Relaxed structures: I41/amd Mo2N(100) on I4/mcm W2B(211)

2 cells of Mo2N(100) on 2 of W2B(211), with [010] along [11-3]; the film is strained by +3.2% and −4.5% in the plane and −0.1% along its normal. The learned potential PET-MAD placed the film on the substrate, for up to three pairs of terminations. DFT then relaxed up to 6 Å on each side of the interface, with the rest of the substrate held and the rest of the film rigid, and the same atoms of each slab alone.

The interface (24 B, 48 Mo, 24 N and 48 W atoms), relaxed in r2SCAN+rVV10:
144
Lattice="3.6976 7.2473 0 -5.4687 7.2473 0 0 0 38.4" pbc="T T F"
B 0.942 3.391 6.947
B 0.056 10.638 6.947
W -1.242 6.94 7.172
W 3.341 6.94 7.172
W -1.359 3.904 7.285
W -2.245 11.151 7.285
B -0.114 2.01 7.367
W -3.366 8.649 7.421
W 1.217 8.649 7.421
B -0.999 9.258 7.367
W -3.578 5.61 7.626
W 1.005 5.61 7.626
B -2.519 7.131 9.078
B 2.064 7.131 9.078
W 0.876 3.412 9.242
W -0.01 10.659 9.242
W -1.306 5.152 9.509
W -4.766 7.669 9.451
W -0.183 7.668 9.451
W -2.192 12.4 9.509
W -1.438 2.178 9.8
W -2.324 9.425 9.8
B -3.567 5.696 9.981
B 1.016 5.696 9.981
B -0.362 3.785 11.225
B -1.248 11.033 11.225
W -2.463 7.218 11.366
W 2.12 7.218 11.366
W 0.79 1.816 11.735
W -2.604 4.214 11.688
W 1.979 4.214 11.688
W -0.096 9.064 11.735
W -0.188 6.051 12.086
W -1.073 13.299 12.086
B -1.502 2.155 12.262
B -2.387 9.402 12.262
B -3.62 7.693 13.36
B 0.963 7.693 13.36
W -0.351 3.796 13.536
W -1.236 11.043 13.536
W -0.438 0.782 13.908
W -2.566 5.641 13.932
W -1.324 8.032 13.874
W 2.042 5.645 13.961
W -3.547 9.884 14.276
W 1.05 9.864 14.284
B -0.187 6.035 14.41
B -1.146 13.267 14.473
B -1.55 4.189 15.613
B -2.435 11.462 15.649
W 0.903 7.645 15.78
W -3.718 7.657 15.754
W 0.777 4.666 16.127
W -1.277 9.461 16.099
W -0.125 11.912 16.091
W -0.395 2.212 16.181
W -1.41 6.441 16.337
W 3.157 6.454 16.574
B 1.084 9.942 16.6
B -3.508 9.951 16.595
B -0.351 7.979 17.824
B -4.901 8.008 17.872
W -1.554 4.277 17.963
W -2.448 11.475 18.047
W -2.603 8.471 18.242
W -3.716 6.052 18.364
W 1.99 8.495 18.389
W 0.757 6.003 18.475
B -1.41 6.605 18.476
W -0.241 10.209 18.474
W 0.766 2.966 18.62
B 3.103 6.353 19.09
N -2.764 4.349 19.664
Mo -4.974 8.085 20.301
N 2.31 9.042 20.51
Mo 1.979 4.657 20.644
N 0.127 5.606 20.646
Mo -1.761 6.502 20.634
Mo -2.324 9.465 20.578
Mo -0.808 12.396 20.652
Mo -0.777 3.741 20.809
Mo 1.286 7.311 20.87
N -0.643 8.207 20.869
Mo 0.41 9.979 20.986
N 0.305 0.931 22.587
Mo -3.3 7.236 22.624
Mo 0.988 2.84 22.776
Mo -2.532 4.633 22.832
N 2.075 4.587 22.81
Mo 0.159 5.507 22.77
Mo 2.859 6.492 22.811
N -2.585 9.152 22.777
N -0.742 12.776 22.789
Mo -0.708 8.2 22.885
Mo 2.148 9.112 22.864
Mo -1.475 10.877 22.92
Mo 0.228 0.981 24.922
Mo -0.516 3.614 24.907
N -2.441 4.54 24.919
Mo 2.052 4.584 24.936
N 0.142 5.553 24.921
Mo -1.761 6.479 24.859
Mo 1.345 7.218 24.928
Mo -2.497 9.093 24.928
N 1.991 9.17 24.913
Mo 0.077 10.101 24.94
N -0.552 8.145 24.988
Mo -0.65 12.741 24.951
Mo 1.003 2.847 27.014
Mo -2.536 4.601 27.014
Mo 0.251 5.488 27.007
Mo 2.852 6.471 27.014
Mo -3.286 7.244 27.016
Mo -0.687 8.224 27.014
Mo 2.099 9.112 27.007
Mo -1.437 10.868 27.016
N 0.293 0.926 27.103
N 2.142 4.549 27.103
N -2.582 9.166 27.097
N -0.733 12.79 27.097
N -2.433 4.544 29.12
N 0.14 5.547 29.113
N -0.584 8.168 29.12
N 1.989 9.17 29.113
Mo 0.235 0.96 29.245
Mo -0.499 3.591 29.16
Mo 2.084 4.583 29.245
Mo -1.787 6.496 29.154
Mo 1.35 7.215 29.16
Mo -2.526 9.128 29.24
Mo 0.062 10.12 29.154
Mo -0.677 12.752 29.24
Mo -2.398 4.529 31.12
Mo 0.125 5.556 31.115
Mo -0.55 8.152 31.12
Mo 1.973 9.18 31.115
Mo 1.208 2.747 31.189
Mo 3.057 6.371 31.189
Mo -3.481 7.333 31.187
Mo -1.632 10.957 31.187
N 0.089 1.036 31.508
N 1.938 4.66 31.508
N -2.366 9.045 31.504
N -0.517 12.669 31.504

The slab of I4/mcm W2B(211) alone (24 B and 48 W atoms), relaxed in r2SCAN+rVV10:
72
Lattice="3.6976 7.2473 0 -5.4687 7.2473 0 0 0 25.6" pbc="T T F"
B 0.942 3.391 6.933
B 0.056 10.638 6.933
W -1.242 6.94 7.158
W 3.341 6.94 7.158
W -1.359 3.904 7.271
W -2.245 11.151 7.271
B -0.114 2.01 7.353
W -3.366 8.649 7.407
W 1.217 8.649 7.407
B -0.999 9.258 7.353
W -3.578 5.61 7.612
W 1.005 5.61 7.612
B -2.519 7.131 9.064
B 2.064 7.131 9.064
W 0.876 3.412 9.228
W -0.01 10.659 9.228
W -4.766 7.669 9.437
W -0.183 7.668 9.437
W -1.306 5.152 9.495
W -2.192 12.4 9.495
W -1.438 2.178 9.786
W -2.324 9.425 9.786
B -3.567 5.696 9.967
B 1.016 5.696 9.967
B -0.362 3.785 11.211
B -1.248 11.033 11.211
W -2.463 7.218 11.353
W 2.12 7.218 11.353
W 0.79 1.816 11.722
W -2.604 4.214 11.674
W 1.979 4.214 11.674
W -0.096 9.064 11.722
W -0.188 6.051 12.072
W -1.073 13.299 12.072
B -1.502 2.155 12.248
B -2.387 9.402 12.248
B -3.62 7.693 13.347
B 0.963 7.693 13.347
W -0.351 3.796 13.522
W -1.236 11.043 13.522
W -0.435 0.782 13.863
W -2.553 5.635 13.931
W 2.031 5.635 13.931
W -1.321 8.029 13.863
W -3.535 9.87 14.269
W 1.049 9.87 14.269
B -0.218 6.032 14.417
B -1.104 13.279 14.417
B -1.533 4.197 15.632
B -2.419 11.444 15.632
W -3.694 7.652 15.797
W 0.889 7.652 15.797
W 0.777 4.678 16.092
W -0.108 11.925 16.092
W -0.367 2.191 16.163
W -1.252 9.439 16.163
W -1.406 6.444 16.384
W 3.177 6.444 16.384
B -3.52 9.924 16.578
B 1.063 9.924 16.578
W -1.559 4.226 18.012
W -2.444 11.473 18.012
W -2.636 8.4 18.195
W 1.947 8.4 18.195
W -3.764 5.912 18.345
W 0.819 5.912 18.345
B -5.009 7.819 18.314
B -0.426 7.819 18.314
W 0.691 2.888 18.435
W -0.194 10.135 18.435
B -1.474 6.41 18.685
B 3.109 6.41 18.685

The strained slab of I41/amd Mo2N(100) alone (48 Mo and 24 N atoms), relaxed in r2SCAN+rVV10:
72
Lattice="3.6976 7.2473 0 -5.4687 7.2473 0 0 0 25.6" pbc="T T F"
N -2.634 4.681 7.353
N 0.392 5.444 7.351
N -0.785 8.304 7.353
N 2.241 9.068 7.351
Mo 0.409 0.903 7.598
Mo -0.727 3.733 7.626
Mo 2.257 4.526 7.598
Mo -1.515 6.391 7.625
Mo 1.122 7.357 7.626
Mo -2.652 9.222 7.598
Mo 0.334 10.015 7.625
Mo -0.803 12.846 7.598
N 0.306 0.941 9.602
Mo -2.49 4.611 9.577
N 2.155 4.565 9.602
Mo 0.245 5.515 9.575
Mo -0.64 8.235 9.577
Mo 2.094 9.139 9.575
N -2.549 9.185 9.601
N -0.7 12.809 9.601
Mo 0.997 2.868 9.7
Mo 2.846 6.492 9.7
Mo -3.239 7.258 9.7
Mo -1.39 10.881 9.699
N -2.421 4.564 11.711
N 0.181 5.559 11.706
N -0.572 8.188 11.711
N 2.03 9.183 11.706
Mo 0.243 0.979 11.776
Mo -0.519 3.637 11.784
Mo 2.091 4.603 11.776
Mo -1.721 6.487 11.784
Mo 1.33 7.261 11.784
Mo -2.482 9.145 11.773
Mo 0.128 10.11 11.784
Mo -0.634 12.768 11.773
Mo 1.029 2.863 13.829
Mo -2.51 4.616 13.829
Mo 0.276 5.504 13.822
Mo 2.878 6.486 13.829
Mo -3.26 7.26 13.831
Mo -0.661 8.24 13.829
Mo 2.125 9.128 13.822
Mo -1.411 10.884 13.831
N 0.318 0.941 13.918
N 2.167 4.565 13.918
N -2.556 9.182 13.912
N -0.707 12.806 13.912
N -2.407 4.56 15.936
N 0.166 5.562 15.928
N -0.558 8.183 15.936
N 2.015 9.186 15.928
Mo -0.473 3.607 15.975
Mo -1.762 6.512 15.969
Mo 1.375 7.231 15.975
Mo 0.087 10.136 15.969
Mo 0.26 0.976 16.06
Mo 2.109 4.599 16.06
Mo -2.5 9.144 16.055
Mo -0.651 12.768 16.055
Mo -2.373 4.544 17.935
Mo 0.15 5.572 17.93
Mo -0.524 8.168 17.935
Mo 1.999 9.196 17.93
Mo 1.234 2.763 18.005
Mo 3.082 6.386 18.005
Mo -3.456 7.349 18.003
Mo -1.607 10.972 18.003
N 0.114 1.052 18.324
N 1.963 4.675 18.324
N -2.341 9.061 18.32
N -0.492 12.684 18.32
